Relaxed structures: Pm-3m Sc3InN(111) on P-3m1 ZrS2(0001)

1 cell of Sc3InN(111) on 3 of ZrS2(0001), with [1-10] along [1-100]; the film is strained by +1.2% and +1.2% in the plane and −0.4% along its normal. The learned potential PET-MAD placed the film on the substrate, for up to three pairs of terminations. DFT then relaxed up to 6 Å on each side of the interface, with the rest of the substrate held and the rest of the film rigid, and the same atoms of each slab alone.

The strained slab of Pm-3m Sc3InN(111) alone (5 In, 5 N and 15 Sc atoms), relaxed in r2SCAN+rVV10:
25
Lattice="0 6.3703 0 -5.5168 -3.1851 0 0 0 25.6" pbc="T T F"
Sc -3.748 -1.05 7.23
Sc -0.888 0.602 7.234
Sc -0.888 3.669 7.23
In -3.681 2.135 7.258
N -0.002 2.136 8.584
Sc -4.602 -2.638 9.831
In -1.841 -1.049 9.774
Sc -4.602 0.539 9.83
Sc -1.837 2.135 9.831
N -3.68 2.136 11.104
Sc -2.761 0.544 12.389
In -0.003 2.136 12.389
Sc -2.761 3.729 12.389
Sc -0.003 5.321 12.389
N -1.842 -1.051 13.648
In -3.682 2.136 14.882
Sc -3.683 -1.047 14.974
Sc -0.922 0.544 14.971
Sc -0.92 3.729 14.972
N -0.005 2.132 16.203
In -1.841 -1.049 17.398
Sc -4.577 0.58 17.597
Sc -1.883 2.137 17.597
Sc -4.579 3.695 17.591
N -3.683 2.139 18.366

The interface (5 In, 5 N, 24 S, 15 Sc and 12 Zr atoms), relaxed in r2SCAN+rVV10:
61
Lattice="0 6.3703 0 -5.5168 -3.1851 0 0 0 46.08" pbc="T T F"
S -1.84 1.054 6.557
S -3.679 4.239 6.557
S -0.001 4.239 6.557
Zr -3.682 -0.012 7.995
Zr -1.843 3.173 7.995
Zr -0.004 6.358 7.995
S -3.678 2.12 9.429
S 0 2.119 9.429
S -1.839 5.305 9.429
S -3.678 -2.123 12.351
S -1.839 1.062 12.351
S 0 4.247 12.351
Zr -3.678 0 13.791
Zr 0 0 13.791
Zr -1.839 3.185 13.791
S -1.839 -1.062 15.232
S -3.678 2.123 15.232
S 0 2.123 15.232
S -3.678 -2.123 18.207
S -1.839 1.062 18.207
S 0 4.247 18.207
Zr -3.678 0 19.648
Zr 0 0 19.648
Zr -1.839 3.185 19.648
S -1.839 -1.062 21.089
S -3.678 2.123 21.089
S 0 2.123 21.089
S -1.909 1.029 23.996
S -3.631 4.223 23.992
S -0.052 4.234 23.999
Zr -5.507 -3.153 25.346
Zr -3.765 -0.052 25.384
Zr -1.811 3.096 25.467
S -3.753 2.072 26.911
S -1.783 -0.979 27.03
S -0.036 2.051 27.055
Sc -2.085 1.649 28.892
Sc -4.919 3.309 28.986
Sc -2.075 4.896 29.483
In -4.826 0.224 29.568
N -3.056 3.195 29.627
N -1.114 0.281 30.509
Sc -0.219 1.849 31.808
Sc -2.954 0.274 31.869
Sc -0.208 5.054 31.902
In -2.97 3.446 31.962
N -4.812 0.243 33.175
Sc -3.889 -1.339 34.427
In -1.131 0.254 34.427
Sc -3.889 1.846 34.427
Sc -1.131 3.439 34.427
N -2.972 3.437 35.694
In -4.809 0.253 37.003
Sc -2.049 1.848 36.964
Sc -4.812 3.439 36.964
Sc -2.053 5.029 36.962
N -1.135 0.251 38.242
Sc -2.904 0.253 39.5
Sc -0.246 1.788 39.499
Sc -0.242 5.087 39.498
In -2.969 3.437 39.577

The strained slab of Pm-3m Sc3InN(111) alone (5 In, 5 N and 15 Sc atoms), relaxed in r2SCAN+rVV10:
25
Lattice="0 6.3703 0 -5.5168 -3.1851 0 0 0 25.6" pbc="T T F"
N -2.994 3.407 7.274
Sc -2.091 1.841 8.013
Sc -4.802 3.406 8.014
Sc -2.091 4.973 8.017
In -4.832 0.223 8.118
N -1.155 0.223 9.384
Sc -2.995 0.222 10.626
Sc -0.236 1.816 10.625
Sc -0.237 5 10.626
In -2.995 3.408 10.7
N -4.834 0.224 11.943
Sc -3.915 -1.37 13.213
In -1.157 0.223 13.213
Sc -3.915 1.815 13.213
Sc -1.157 3.408 13.213
N -2.997 3.407 14.481
Sc -2.078 4.998 15.748
In -4.834 0.222 15.79
Sc -2.075 1.817 15.75
Sc -4.838 3.409 15.751
N -1.161 0.22 17.028
Sc -2.929 0.223 18.287
Sc -0.271 1.757 18.286
Sc -0.267 5.056 18.285
In -2.994 3.407 18.363
